Relaxed structures from a DFT study of Ta((CH3)3CN) adsorbed on N-terminated ε-TaN(10-11)

They can include metastable forms and reference structures, such as a clean host or a free molecule. Learned potentials proposed many of the starting structures, and made any amorphous part.

A slab (C4H9N49Ta49), relaxed in rev-vdW-DF2 with the first 56 atoms held:
111
Lattice="10.7408 0 0 0 10.4199 0 0 0 27.5" pbc="T T F"
N 3.712 1.023 6
N 9.083 3.628 6
N 3.712 6.233 6
N 9.083 8.838 6
Ta 5.541 0 6.553
Ta 0.17 2.605 6.553
Ta 5.541 5.21 6.553
Ta 0.17 7.815 6.553
Ta 2.224 0 6.961
N 7.594 0.559 6.961
Ta 7.594 2.605 6.961
N 2.224 3.164 6.961
Ta 2.224 5.21 6.961
N 7.594 5.769 6.961
Ta 7.594 7.815 6.961
N 2.224 8.374 6.961
Ta 9.648 0 7.369
Ta 4.277 2.605 7.369
Ta 9.648 5.21 7.369
Ta 4.277 7.815 7.369
N 0.735 1.023 7.922
N 6.106 3.628 7.922
N 0.735 6.233 7.922
N 6.106 8.838 7.922
N 5.292 1.023 8.447
N 10.662 3.628 8.447
N 5.292 6.233 8.447
N 10.662 8.838 8.447
Ta 7.12 0 9
Ta 1.75 2.605 9
Ta 7.12 5.21 9
Ta 1.75 7.815 9
Ta 3.803 0 9.408
N 9.174 0.559 9.408
Ta 9.174 2.605 9.408
N 3.803 3.164 9.408
Ta 3.803 5.21 9.408
N 9.174 5.769 9.408
Ta 9.174 7.815 9.408
N 3.803 8.374 9.408
Ta 0.486 0 9.816
Ta 5.857 2.605 9.816
Ta 0.486 5.21 9.816
Ta 5.857 7.815 9.816
N 2.315 1.023 10.369
N 7.685 3.628 10.369
N 2.315 6.233 10.369
N 7.685 8.838 10.369
N 6.872 1.023 10.894
N 1.501 3.628 10.894
N 6.872 6.233 10.894
N 1.501 8.838 10.894
Ta 8.7 0 11.447
Ta 3.33 2.605 11.447
Ta 8.7 5.21 11.447
Ta 3.33 7.815 11.447
N 5.374 3.154 11.843
Ta 5.384 5.199 11.848
N 0.024 5.767 11.846
Ta 5.394 10.398 11.85
N 0.014 0.562 11.857
Ta 0.018 2.607 11.864
Ta 0.025 7.802 11.862
N 5.383 8.361 11.857
Ta 7.425 2.593 12.259
Ta 2.086 5.197 12.291
Ta 7.438 7.824 12.264
Ta 2.071 10.417 12.267
N 3.908 1.01 12.787
N 9.242 3.624 12.786
N 3.905 6.24 12.789
N 9.275 8.838 12.804
N 8.415 1.005 13.339
N 8.405 6.225 13.33
N 3.03 8.804 13.341
N 3.058 3.583 13.372
Ta 10.347 0.033 13.934
Ta 4.981 2.589 13.911
Ta 10.261 5.24 13.883
Ta 4.995 7.804 13.932
Ta 6.874 5.179 14.246
N 1.654 0.585 14.332
Ta 1.482 2.597 14.297
N 6.983 3.154 14.334
N 1.621 5.782 14.344
Ta 1.481 7.847 14.303
N 7.01 8.408 14.317
Ta 6.867 10.418 14.273
Ta 3.723 0.018 14.592
Ta 9.047 2.654 14.587
Ta 9.096 7.857 14.604
Ta 3.757 5.171 14.741
N 5.457 6.194 15.142
N 5.368 0.969 15.166
N 0.001 8.844 15.156
N 10.659 3.622 15.333
Ta 1.244 4.907 16.12
N 3.175 5.02 16.644
H 4.141 2.686 17.601
H 5.445 3.89 17.663
C 3.477 4.718 18.041
C 4.501 3.579 18.134
H 1.779 3.341 18.2
H 4.909 6.332 18.186
H 1.373 5.088 18.563
C 2.14 4.279 18.674
C 4.017 5.981 18.723
H 3.266 6.784 18.695
H 4.7 3.313 19.184
H 2.198 4.085 19.756
H 4.286 5.776 19.771

A slab (C4H9N49Ta49), relaxed in rev-vdW-DF2 with the first 56 atoms held:
111
Lattice="10.7408 0 0 0 10.4199 0 0 0 27.5" pbc="T T F"
N 3.712 1.023 6
N 9.083 3.628 6
N 3.712 6.233 6
N 9.083 8.838 6
Ta 5.541 0 6.553
Ta 0.17 2.605 6.553
Ta 5.541 5.21 6.553
Ta 0.17 7.815 6.553
Ta 2.224 0 6.961
N 7.594 0.559 6.961
Ta 7.594 2.605 6.961
N 2.224 3.164 6.961
Ta 2.224 5.21 6.961
N 7.594 5.769 6.961
Ta 7.594 7.815 6.961
N 2.224 8.374 6.961
Ta 9.648 0 7.369
Ta 4.277 2.605 7.369
Ta 9.648 5.21 7.369
Ta 4.277 7.815 7.369
N 0.735 1.023 7.922
N 6.106 3.628 7.922
N 0.735 6.233 7.922
N 6.106 8.838 7.922
N 5.292 1.023 8.447
N 10.662 3.628 8.447
N 5.292 6.233 8.447
N 10.662 8.838 8.447
Ta 7.12 0 9
Ta 1.75 2.605 9
Ta 7.12 5.21 9
Ta 1.75 7.815 9
Ta 3.803 0 9.408
N 9.174 0.559 9.408
Ta 9.174 2.605 9.408
N 3.803 3.164 9.408
Ta 3.803 5.21 9.408
N 9.174 5.769 9.408
Ta 9.174 7.815 9.408
N 3.803 8.374 9.408
Ta 0.486 0 9.816
Ta 5.857 2.605 9.816
Ta 0.486 5.21 9.816
Ta 5.857 7.815 9.816
N 2.315 1.023 10.369
N 7.685 3.628 10.369
N 2.315 6.233 10.369
N 7.685 8.838 10.369
N 6.872 1.023 10.894
N 1.501 3.628 10.894
N 6.872 6.233 10.894
N 1.501 8.838 10.894
Ta 8.7 0 11.447
Ta 3.33 2.605 11.447
Ta 8.7 5.21 11.447
Ta 3.33 7.815 11.447
N 0.004 0.549 11.843
Ta 0.014 2.594 11.848
N 5.394 3.163 11.844
Ta 5.39 0.002 11.865
Ta 5.395 5.198 11.862
N 0.013 5.756 11.858
Ta 0.024 7.793 11.85
N 5.385 8.377 11.857
Ta 7.456 2.591 12.287
Ta 2.066 5.218 12.265
Ta 7.442 7.812 12.268
Ta 2.055 10.408 12.26
N 3.872 1.019 12.786
N 9.275 3.635 12.79
N 3.904 6.233 12.805
N 9.279 8.825 12.787
N 3.034 3.619 13.33
N 8.4 6.199 13.341
N 3.046 8.821 13.341
N 8.429 0.978 13.371
Ta 4.889 2.636 13.876
Ta 10.363 5.198 13.933
Ta 4.977 7.849 13.935
Ta 10.353 10.402 13.911
Ta 1.502 2.575 14.248
N 1.613 0.55 14.335
N 6.982 3.177 14.33
Ta 6.851 5.24 14.306
N 1.639 5.803 14.317
Ta 1.498 7.813 14.273
N 7.024 8.402 14.333
Ta 6.858 10.414 14.298
Ta 3.679 0.053 14.589
Ta 3.726 5.252 14.605
Ta 9.093 7.834 14.593
Ta 9.117 2.569 14.741
N 0.082 3.587 15.143
N 5.37 6.24 15.156
N 10.739 8.783 15.166
N 5.301 1.024 15.328
Ta 6.602 2.333 16.121
N 8.536 2.455 16.641
H 0.082 1.558 17.814
H 9.549 0.32 17.917
H 10.223 4.031 17.976
C 8.833 2.375 18.068
C 9.885 1.287 18.321
H 7.169 0.995 18.429
H 8.569 4.508 18.421
H 6.715 2.764 18.52
C 9.34 3.736 18.561
C 7.503 2.001 18.755
H 10.084 1.176 19.399
H 9.613 3.69 19.627
H 7.558 1.983 19.854

A slab (C4H9N49Ta49), relaxed in rev-vdW-DF2 with the first 56 atoms held:
111
Lattice="10.7408 0 0 0 10.4199 0 0 0 27.5" pbc="T T F"
N 3.712 1.023 6
N 9.083 3.628 6
N 3.712 6.233 6
N 9.083 8.838 6
Ta 5.541 0 6.553
Ta 0.17 2.605 6.553
Ta 5.541 5.21 6.553
Ta 0.17 7.815 6.553
Ta 2.224 0 6.961
N 7.594 0.559 6.961
Ta 7.594 2.605 6.961
N 2.224 3.164 6.961
Ta 2.224 5.21 6.961
N 7.594 5.769 6.961
Ta 7.594 7.815 6.961
N 2.224 8.374 6.961
Ta 9.648 0 7.369
Ta 4.277 2.605 7.369
Ta 9.648 5.21 7.369
Ta 4.277 7.815 7.369
N 0.735 1.023 7.922
N 6.106 3.628 7.922
N 0.735 6.233 7.922
N 6.106 8.838 7.922
N 5.292 1.023 8.447
N 10.662 3.628 8.447
N 5.292 6.233 8.447
N 10.662 8.838 8.447
Ta 7.12 0 9
Ta 1.75 2.605 9
Ta 7.12 5.21 9
Ta 1.75 7.815 9
Ta 3.803 0 9.408
N 9.174 0.559 9.408
Ta 9.174 2.605 9.408
N 3.803 3.164 9.408
Ta 3.803 5.21 9.408
N 9.174 5.769 9.408
Ta 9.174 7.815 9.408
N 3.803 8.374 9.408
Ta 0.486 0 9.816
Ta 5.857 2.605 9.816
Ta 0.486 5.21 9.816
Ta 5.857 7.815 9.816
N 2.315 1.023 10.369
N 7.685 3.628 10.369
N 2.315 6.233 10.369
N 7.685 8.838 10.369
N 6.872 1.023 10.894
N 1.501 3.628 10.894
N 6.872 6.233 10.894
N 1.501 8.838 10.894
Ta 8.7 0 11.447
Ta 3.33 2.605 11.447
Ta 8.7 5.21 11.447
Ta 3.33 7.815 11.447
Ta 5.381 0.006 11.849
N 5.393 8.39 11.834
N 0.006 0.547 11.853
Ta 0.023 2.586 11.856
N 5.387 3.169 11.859
Ta 5.392 5.209 11.868
N 0.013 5.758 11.855
Ta 0.015 7.801 11.851
Ta 7.451 7.798 12.243
Ta 2.061 0.002 12.264
Ta 7.444 2.603 12.279
Ta 2.067 5.204 12.271
N 3.893 1.027 12.805
N 9.283 3.621 12.795
N 3.888 6.24 12.79
N 9.275 8.832 12.784
N 8.432 6.184 13.346
N 3.03 8.832 13.334
N 8.392 0.971 13.381
N 3.058 3.622 13.353
Ta 4.979 2.642 13.939
Ta 10.359 5.197 13.924
Ta 4.903 7.866 13.873
Ta 10.364 10.404 13.918
N 6.982 8.39 14.194
N 1.625 0.576 14.322
Ta 1.513 2.594 14.267
N 7.021 3.206 14.316
Ta 6.898 5.207 14.31
N 1.64 5.791 14.34
Ta 1.496 7.8 14.281
Ta 6.868 0.029 14.425
Ta 3.711 0.054 14.603
Ta 9.111 2.605 14.62
Ta 3.749 5.295 14.601
Ta 9.087 7.777 14.65
N 5.324 1.054 15.193
N 0.028 3.568 15.156
N 0 8.772 15.176
N 5.403 6.282 15.33
Ta 6.58 7.876 16.062
H 9.145 1.318 16.449
H 7.421 2.061 16.539
N 7.325 9.661 16.461
C 8.226 1.525 17.076
C 7.716 0.14 17.557
H 9.71 9.693 17.712
H 5.673 0.832 17.855
H 8.546 2.146 17.926
C 6.484 0.381 18.446
C 8.84 9.881 18.358
H 8.491 8.914 18.752
H 6.127 9.845 18.86
H 9.15 0.091 19.206
H 6.732 1.051 19.285

A slab (C4H9N49Ta49), relaxed in rev-vdW-DF2 with the first 56 atoms held:
111
Lattice="10.7408 0 0 0 10.4199 0 0 0 27.5" pbc="T T F"
N 3.712 1.023 6
N 9.083 3.628 6
N 3.712 6.233 6
N 9.083 8.838 6
Ta 5.541 0 6.553
Ta 0.17 2.605 6.553
Ta 5.541 5.21 6.553
Ta 0.17 7.815 6.553
Ta 2.224 0 6.961
N 7.594 0.559 6.961
Ta 7.594 2.605 6.961
N 2.224 3.164 6.961
Ta 2.224 5.21 6.961
N 7.594 5.769 6.961
Ta 7.594 7.815 6.961
N 2.224 8.374 6.961
Ta 9.648 0 7.369
Ta 4.277 2.605 7.369
Ta 9.648 5.21 7.369
Ta 4.277 7.815 7.369
N 0.735 1.023 7.922
N 6.106 3.628 7.922
N 0.735 6.233 7.922
N 6.106 8.838 7.922
N 5.292 1.023 8.447
N 10.662 3.628 8.447
N 5.292 6.233 8.447
N 10.662 8.838 8.447
Ta 7.12 0 9
Ta 1.75 2.605 9
Ta 7.12 5.21 9
Ta 1.75 7.815 9
Ta 3.803 0 9.408
N 9.174 0.559 9.408
Ta 9.174 2.605 9.408
N 3.803 3.164 9.408
Ta 3.803 5.21 9.408
N 9.174 5.769 9.408
Ta 9.174 7.815 9.408
N 3.803 8.374 9.408
Ta 0.486 0 9.816
Ta 5.857 2.605 9.816
Ta 0.486 5.21 9.816
Ta 5.857 7.815 9.816
N 2.315 1.023 10.369
N 7.685 3.628 10.369
N 2.315 6.233 10.369
N 7.685 8.838 10.369
N 6.872 1.023 10.894
N 1.501 3.628 10.894
N 6.872 6.233 10.894
N 1.501 8.838 10.894
Ta 8.7 0 11.447
Ta 3.33 2.605 11.447
Ta 8.7 5.21 11.447
Ta 3.33 7.815 11.447
N 0.019 5.787 11.802
Ta 5.386 10.413 11.844
N 0.01 0.548 11.873
Ta 0.029 2.587 11.867
N 5.38 3.164 11.857
Ta 5.395 5.204 11.853
Ta 0.009 7.82 11.863
N 5.387 8.372 11.857
Ta 7.436 2.6 12.261
Ta 2.083 5.2 12.255
Ta 7.445 7.823 12.275
Ta 2.061 10.416 12.267
N 3.895 1.019 12.789
N 9.281 3.62 12.807
N 3.922 6.232 12.792
N 9.254 8.845 12.821
N 3.032 3.583 13.347
N 8.424 6.187 13.336
N 3.04 8.818 13.334
N 8.41 1.001 13.368
Ta 10.391 5.218 13.836
Ta 4.954 2.632 13.925
Ta 4.983 7.828 13.94
Ta 10.33 10.397 13.955
Ta 6.845 0.007 14.258
N 1.609 0.592 14.321
Ta 1.477 2.605 14.301
N 6.973 3.197 14.292
N 1.665 5.797 14.298
Ta 1.5 7.809 14.267
N 6.98 8.43 14.282
Ta 6.952 5.216 14.46
Ta 3.711 0.041 14.594
Ta 8.989 2.703 14.639
Ta 3.744 5.242 14.594
Ta 9.056 7.69 14.693
N 5.357 0.987 15.16
N 5.341 6.205 15.197
N 10.723 8.729 15.174
N 0.039 3.694 15.338
N 8.15 6.385 16.123
Ta 9.538 4.882 16.356
H 5.957 7.881 16.955
H 7.444 8.836 17.223
H 5.946 5.367 17.492
C 7.68 6.688 17.528
C 6.854 7.975 17.58
H 9.575 7.695 18.018
H 7.428 4.561 18.051
C 6.858 5.513 18.084
C 8.939 6.884 18.404
H 9.571 5.963 18.48
H 6.548 8.178 18.619
H 6.579 5.698 19.134
H 8.656 7.108 19.445

A slab (C4H9N49Ta49), relaxed in rev-vdW-DF2 with the first 56 atoms held:
111
Lattice="10.7408 0 0 0 10.4199 0 0 0 27.5" pbc="T T F"
N 3.712 1.023 6
N 9.083 3.628 6
N 3.712 6.233 6
N 9.083 8.838 6
Ta 5.541 0 6.553
Ta 0.17 2.605 6.553
Ta 5.541 5.21 6.553
Ta 0.17 7.815 6.553
Ta 2.224 0 6.961
N 7.594 0.559 6.961
Ta 7.594 2.605 6.961
N 2.224 3.164 6.961
Ta 2.224 5.21 6.961
N 7.594 5.769 6.961
Ta 7.594 7.815 6.961
N 2.224 8.374 6.961
Ta 9.648 0 7.369
Ta 4.277 2.605 7.369
Ta 9.648 5.21 7.369
Ta 4.277 7.815 7.369
N 0.735 1.023 7.922
N 6.106 3.628 7.922
N 0.735 6.233 7.922
N 6.106 8.838 7.922
N 5.292 1.023 8.447
N 10.662 3.628 8.447
N 5.292 6.233 8.447
N 10.662 8.838 8.447
Ta 7.12 0 9
Ta 1.75 2.605 9
Ta 7.12 5.21 9
Ta 1.75 7.815 9
Ta 3.803 0 9.408
N 9.174 0.559 9.408
Ta 9.174 2.605 9.408
N 3.803 3.164 9.408
Ta 3.803 5.21 9.408
N 9.174 5.769 9.408
Ta 9.174 7.815 9.408
N 3.803 8.374 9.408
Ta 0.486 0 9.816
Ta 5.857 2.605 9.816
Ta 0.486 5.21 9.816
Ta 5.857 7.815 9.816
N 2.315 1.023 10.369
N 7.685 3.628 10.369
N 2.315 6.233 10.369
N 7.685 8.838 10.369
N 6.872 1.023 10.894
N 1.501 3.628 10.894
N 6.872 6.233 10.894
N 1.501 8.838 10.894
Ta 8.7 0 11.447
Ta 3.33 2.605 11.447
Ta 8.7 5.21 11.447
Ta 3.33 7.815 11.447
N 5.373 3.165 11.85
Ta 0.032 7.787 11.849
N 0.012 0.557 11.854
Ta 0.004 2.602 11.859
Ta 5.39 5.203 11.854
N 0.02 5.747 11.868
N 5.388 8.37 11.852
Ta 5.397 10.41 11.862
Ta 7.431 2.59 12.259
Ta 2.077 5.213 12.278
Ta 7.452 7.818 12.263
Ta 2.063 10.418 12.269
N 3.893 1.019 12.79
N 9.248 3.633 12.801
N 3.907 6.232 12.806
N 9.299 8.825 12.785
N 8.449 0.99 13.346
N 8.422 6.214 13.33
N 3.055 8.823 13.334
N 3.013 3.6 13.368
Ta 4.876 2.599 13.899
Ta 10.345 5.184 13.941
Ta 4.983 7.85 13.927
Ta 10.362 10.398 13.928
N 6.922 3.192 14.237
N 1.638 0.566 14.34
Ta 1.449 2.577 14.262
Ta 6.893 5.246 14.293
N 1.63 5.786 14.325
Ta 1.523 7.799 14.272
N 7.048 8.398 14.323
Ta 6.925 10.403 14.287
Ta 3.753 0.014 14.592
Ta 9.109 7.843 14.594
Ta 9.004 2.576 14.697
Ta 3.729 5.26 14.657
N 5.428 6.267 15.129
N 10.719 3.546 15.169
N 0.025 8.769 15.166
N 5.42 0.98 15.344
N 4.686 3.648 15.8
Ta 6.497 2.48 16.114
H 2.744 5.243 16.827
H 2.178 2.803 16.919
H 3.446 1.566 17.183
C 4.177 3.628 17.209
H 4.362 5.809 17.425
C 3.1 2.569 17.478
C 3.6 5.022 17.515
H 6.268 3.988 17.886
H 5.651 2.269 18.238
C 5.377 3.357 18.154
H 2.839 2.546 18.549
H 3.141 5.068 18.515
H 5.152 3.627 19.198
